Relaxed structures from a DFT study of Cl2 adsorbed on fluorinated monoclinic HfO2(-111), with 18.3 F per nm²

They can include metastable forms and reference structures, such as a clean host or a free molecule. Learned potentials proposed many of the starting structures, and made any amorphous part.

A slab (Cl2F48Hf36O48), relaxed in r2SCAN+rVV10 with the first 48 atoms held:
134
Lattice="11.8704 0 0 -4.9449 11.0328 0 0 0 28" pbc="T T F"
F 9.338 1.95 5.002
F 3.736 5.632 5
F -1.868 9.308 5
F 6.496 1.331 5.55
F 0.893 5.012 5.549
F 7.156 8.689 5.55
F 2.478 2.905 5.79
F 8.741 6.584 5.793
F 3.136 10.257 5.793
F -0.059 2.375 5.91
F 6.208 6.051 5.912
F 0.603 9.726 5.913
F 7.902 3.656 6.112
F 2.297 7.333 6.113
F -3.308 11.009 6.113
F 10.588 0.273 6.436
F 4.982 3.952 6.436
F -0.624 7.63 6.437
O 4.238 0.622 6.831
Hf 9.644 2.478 6.787
O -1.368 4.301 6.831
Hf 4.039 6.155 6.787
O 4.898 7.978 6.832
Hf -1.566 9.832 6.787
Hf 6.326 0.195 7.047
Hf 0.721 3.875 7.045
Hf 6.986 7.552 7.046
Hf 3.796 2.488 7.232
Hf -1.809 6.166 7.234
Hf 4.457 9.844 7.234
F 8.348 0.873 7.5
F 2.743 4.551 7.499
F -2.862 8.229 7.502
Hf 0.484 0.349 7.714
Hf 6.749 4.027 7.713
Hf 1.143 7.705 7.713
F 1.806 2.053 7.871
O 5.873 2.157 7.941
F 8.072 5.729 7.873
O 0.267 5.835 7.941
F 2.467 9.407 7.875
O 6.533 9.512 7.942
O -0.677 2.062 8.205
O 5.588 5.74 8.205
O -0.017 9.419 8.206
O 8.494 3.226 8.455
O 2.889 6.904 8.455
O -2.716 10.583 8.455
O 3.812 2.911 9.17
O -1.794 6.593 9.17
O 4.473 10.268 9.177
O 6.606 0.205 9.488
O 0.994 3.878 9.475
O 7.259 7.56 9.481
O 0.21 0.251 9.817
O 6.478 3.926 9.816
O 0.871 7.607 9.815
Hf 5.502 1.972 10.09
Hf -0.102 5.649 10.087
Hf 6.163 9.329 10.097
O 4.211 0.42 10.266
Hf -0.292 2.312 10.297
O -1.397 4.098 10.263
Hf 5.972 5.989 10.296
O 4.87 7.775 10.275
Hf 0.37 9.668 10.298
O 9.631 1.684 10.538
Hf 8.532 3.472 10.509
O 4.025 5.36 10.53
Hf 2.923 7.144 10.512
O -1.576 9.041 10.537
Hf -2.68 10.826 10.514
Hf 8.349 0.126 10.727
Hf 2.737 3.808 10.713
Hf -2.865 7.487 10.714
O 1.762 1.852 10.985
O 8.025 5.53 10.983
O 2.425 9.202 10.988
O 7.247 1.901 11.346
O 1.635 5.578 11.327
O -3.962 9.259 11.333
O 4.431 2.865 11.636
O -1.174 6.537 11.636
O 5.09 10.214 11.661
O -0.254 2.577 12.348
O 5.997 6.223 12.35
O 0.404 9.916 12.35
O 2.649 0.052 12.608
O 8.906 3.727 12.604
O 3.295 7.377 12.606
F 0.167 0.07 12.917
O 2.369 3.627 12.853
F 6.433 3.732 12.933
O -3.235 7.296 12.851
F 0.824 7.408 12.936
O 3.026 10.968 12.869
Hf 1.491 1.765 13.083
Hf 7.753 5.442 13.081
Hf 2.151 9.107 13.082
F 5.492 1.228 13.313
F -0.109 4.901 13.319
F 6.172 8.554 13.305
Hf 4.441 3.289 13.576
Hf -1.162 6.96 13.574
Hf 5.119 10.64 13.604
Hf 7.53 1.917 13.709
Hf 1.92 5.586 13.756
Hf -3.677 9.257 13.757
O 9.612 1.486 13.908
O -1.583 8.833 13.947
Hf -1.409 3.309 14.034
O 4.005 5.157 13.975
Hf 4.857 6.981 14.035
Hf -0.743 10.662 14.039
F 3.931 9.141 14.34
F 3.245 1.833 14.379
F -2.354 5.496 14.375
F 0.326 2.108 14.688
F 6.606 5.808 14.69
F 1.009 9.485 14.692
F 8.324 3.37 14.903
F 2.708 7.067 14.915
F -2.856 10.729 14.916
F 5.761 2.892 15.014
F 0.165 6.551 15.016
F 6.535 10.182 14.969
F 7.327 0.792 15.23
F 1.747 4.434 15.245
F 8.069 8.089 15.243
F 4.529 0.161 15.819
F -1.095 3.812 15.824
F 5.182 7.516 15.818
Cl 9.271 0.043 16.831
Cl 5.861 10.428 17.926

A slab (Cl2F48Hf36O48), relaxed in r2SCAN+rVV10 with the first 48 atoms held:
134
Lattice="11.8704 0 0 -4.9449 11.0328 0 0 0 28" pbc="T T F"
F 9.338 1.95 5.002
F 3.736 5.632 5
F -1.868 9.308 5
F 6.496 1.331 5.55
F 0.893 5.012 5.549
F 7.156 8.689 5.55
F 2.478 2.905 5.79
F 8.741 6.584 5.793
F 3.136 10.257 5.793
F -0.059 2.375 5.91
F 6.208 6.051 5.912
F 0.603 9.726 5.913
F 7.902 3.656 6.112
F 2.297 7.333 6.113
F -3.308 11.009 6.113
F 10.588 0.273 6.436
F 4.982 3.952 6.436
F -0.624 7.63 6.437
O 4.238 0.622 6.831
Hf 9.644 2.478 6.787
O -1.368 4.301 6.831
Hf 4.039 6.155 6.787
O 4.898 7.978 6.832
Hf -1.566 9.832 6.787
Hf 6.326 0.195 7.047
Hf 0.721 3.875 7.045
Hf 6.986 7.552 7.046
Hf 3.796 2.488 7.232
Hf -1.809 6.166 7.234
Hf 4.457 9.844 7.234
F 8.348 0.873 7.5
F 2.743 4.551 7.499
F -2.862 8.229 7.502
Hf 0.484 0.349 7.714
Hf 6.749 4.027 7.713
Hf 1.143 7.705 7.713
F 1.806 2.053 7.871
O 5.873 2.157 7.941
F 8.072 5.729 7.873
O 0.267 5.835 7.941
F 2.467 9.407 7.875
O 6.533 9.512 7.942
O -0.677 2.062 8.205
O 5.588 5.74 8.205
O -0.017 9.419 8.206
O 8.494 3.226 8.455
O 2.889 6.904 8.455
O -2.716 10.583 8.455
O 3.811 2.911 9.171
O -1.793 6.593 9.17
O 4.473 10.268 9.176
O 6.606 0.205 9.487
O 0.995 3.879 9.477
O 7.26 7.56 9.479
O 0.21 0.251 9.817
O 6.477 3.926 9.816
O 0.871 7.606 9.815
Hf 5.502 1.972 10.09
Hf -0.101 5.65 10.088
Hf 6.163 9.328 10.095
O 4.212 0.419 10.269
Hf -0.292 2.312 10.297
O -1.397 4.098 10.263
Hf 5.972 5.989 10.294
O 4.871 7.774 10.273
Hf 0.37 9.667 10.299
O 9.631 1.685 10.538
Hf 8.532 3.473 10.51
O 4.025 5.36 10.53
Hf 2.923 7.145 10.512
O -1.577 9.04 10.536
Hf -2.68 10.826 10.514
Hf 8.348 0.126 10.724
Hf 2.737 3.808 10.715
Hf -2.865 7.487 10.713
O 1.763 1.851 10.986
O 8.024 5.532 10.981
O 2.423 9.202 10.988
O 7.247 1.901 11.345
O 1.637 5.579 11.331
O -3.964 9.259 11.332
O 4.432 2.865 11.637
O -1.174 6.538 11.637
O 5.09 10.213 11.657
O -0.252 2.577 12.347
O 5.995 6.22 12.349
O 0.4 9.908 12.352
O 2.649 0.05 12.609
O 8.907 3.735 12.603
O 3.304 7.389 12.607
F 0.167 0.065 12.921
O 2.369 3.624 12.856
F 6.435 3.73 12.937
O -3.236 7.296 12.85
F 0.826 7.402 12.94
O 3.022 10.963 12.861
Hf 1.49 1.762 13.084
Hf 7.752 5.443 13.079
Hf 2.15 9.107 13.086
F 5.492 1.221 13.311
F -0.111 4.898 13.319
F 6.163 8.551 13.302
Hf 4.443 3.285 13.577
Hf -1.163 6.959 13.575
Hf 5.114 10.638 13.596
Hf 7.528 1.908 13.712
Hf 1.917 5.58 13.76
Hf -3.684 9.254 13.761
O 9.61 1.486 13.876
Hf -1.411 3.308 14.033
O 4.002 5.153 13.976
Hf 4.855 6.978 14.036
O -1.589 8.829 13.955
Hf -0.746 10.657 14.037
F 3.246 1.831 14.38
F -2.357 5.497 14.378
F 3.921 9.162 14.366
F 0.32 2.102 14.687
F 6.605 5.801 14.69
F 1.003 9.479 14.694
F 8.331 3.355 14.906
F 2.707 7.065 14.912
F -2.867 10.73 14.915
F 5.766 2.877 15.013
F 0.164 6.545 15.018
F 6.519 10.171 14.971
F 7.342 0.77 15.226
F 1.743 4.428 15.248
F 8.057 8.083 15.243
F 4.523 0.157 15.819
F -1.094 3.81 15.823
F 5.18 7.51 15.818
Cl 9.426 0.367 16.867
Cl 11.155 0.206 17.846

A slab (Cl2F48Hf36O48), relaxed in r2SCAN+rVV10 with the first 48 atoms held:
134
Lattice="11.8704 0 0 -4.9449 11.0328 0 0 0 28" pbc="T T F"
F 9.338 1.95 5.002
F 3.736 5.632 5
F -1.868 9.308 5
F 6.496 1.331 5.55
F 0.893 5.012 5.549
F 7.156 8.689 5.55
F 2.478 2.905 5.79
F 8.741 6.584 5.793
F 3.136 10.257 5.793
F -0.059 2.375 5.91
F 6.208 6.051 5.912
F 0.603 9.726 5.913
F 7.902 3.656 6.112
F 2.297 7.333 6.113
F -3.308 11.009 6.113
F 10.588 0.273 6.436
F 4.982 3.952 6.436
F -0.624 7.63 6.437
O 4.238 0.622 6.831
Hf 9.644 2.478 6.787
O -1.368 4.301 6.831
Hf 4.039 6.155 6.787
O 4.898 7.978 6.832
Hf -1.566 9.832 6.787
Hf 6.326 0.195 7.047
Hf 0.721 3.875 7.045
Hf 6.986 7.552 7.046
Hf 3.796 2.488 7.232
Hf -1.809 6.166 7.234
Hf 4.457 9.844 7.234
F 8.348 0.873 7.5
F 2.743 4.551 7.499
F -2.862 8.229 7.502
Hf 0.484 0.349 7.714
Hf 6.749 4.027 7.713
Hf 1.143 7.705 7.713
F 1.806 2.053 7.871
O 5.873 2.157 7.941
F 8.072 5.729 7.873
O 0.267 5.835 7.941
F 2.467 9.407 7.875
O 6.533 9.512 7.942
O -0.677 2.062 8.205
O 5.588 5.74 8.205
O -0.017 9.419 8.206
O 8.494 3.226 8.455
O 2.889 6.904 8.455
O -2.716 10.583 8.455
O 3.811 2.915 9.169
O -1.794 6.591 9.174
O 4.472 10.268 9.172
O 6.601 0.201 9.477
O 0.995 3.881 9.477
O 7.264 7.557 9.483
O 0.212 0.249 9.816
O 6.476 3.929 9.815
O 0.871 7.607 9.816
Hf 5.503 1.972 10.087
Hf -0.101 5.649 10.089
Hf 6.164 9.327 10.091
O 4.21 0.419 10.263
Hf -0.293 2.311 10.296
O -1.394 4.097 10.272
Hf 5.974 5.988 10.298
O 4.872 7.775 10.269
Hf 0.368 9.667 10.298
O 9.63 1.683 10.532
Hf 8.528 3.468 10.512
O 4.027 5.362 10.536
Hf 2.925 7.148 10.513
O -1.579 9.039 10.538
Hf -2.679 10.826 10.513
Hf 8.342 0.131 10.715
Hf 2.739 3.809 10.714
Hf -2.866 7.484 10.721
O 1.758 1.853 10.984
O 8.028 5.525 10.989
O 2.421 9.207 10.989
O 7.241 1.901 11.329
O 1.64 5.581 11.33
O -3.964 9.257 11.338
O 4.43 2.861 11.637
O -1.175 6.537 11.645
O 5.093 10.222 11.638
O -0.268 2.545 12.352
O 6.005 6.23 12.352
O 0.401 9.922 12.352
O 2.658 0.061 12.604
O 8.909 3.71 12.606
O 3.311 7.405 12.607
F 0.176 0.049 12.942
O 2.367 3.621 12.853
F 6.431 3.725 12.937
O -3.241 7.289 12.862
F 0.83 7.418 12.919
O 3.029 10.98 12.857
Hf 1.49 1.762 13.083
Hf 7.755 5.428 13.086
Hf 2.152 9.117 13.086
F 5.493 1.219 13.321
F -0.102 4.883 13.309
F 6.152 8.575 13.312
Hf 4.441 3.282 13.574
Hf -1.153 6.957 13.58
Hf 5.106 10.642 13.575
Hf 7.52 1.903 13.761
Hf 1.921 5.581 13.761
Hf -3.689 9.251 13.753
O -1.601 8.829 13.927
O 9.609 1.476 13.977
Hf -1.411 3.301 14.035
O 4.011 5.153 13.96
Hf 4.858 6.979 14.037
Hf -0.752 10.655 14.035
F 3.244 1.83 14.383
F -2.341 5.481 14.357
F 3.91 9.188 14.378
F 0.34 2.13 14.692
F 6.607 5.799 14.693
F 0.993 9.478 14.691
F 8.309 3.392 14.91
F 2.731 7.062 14.91
F -2.881 10.727 14.908
F 5.771 2.87 15.015
F 0.23 6.528 14.982
F 6.432 10.227 15.015
F 1.773 4.422 15.248
F 7.996 8.114 15.245
F 7.355 0.757 15.254
F 4.522 0.172 15.819
F -1.102 3.828 15.824
F 5.181 7.511 15.817
Cl -1.218 8.728 17.249
Cl -1.806 6.822 17.297
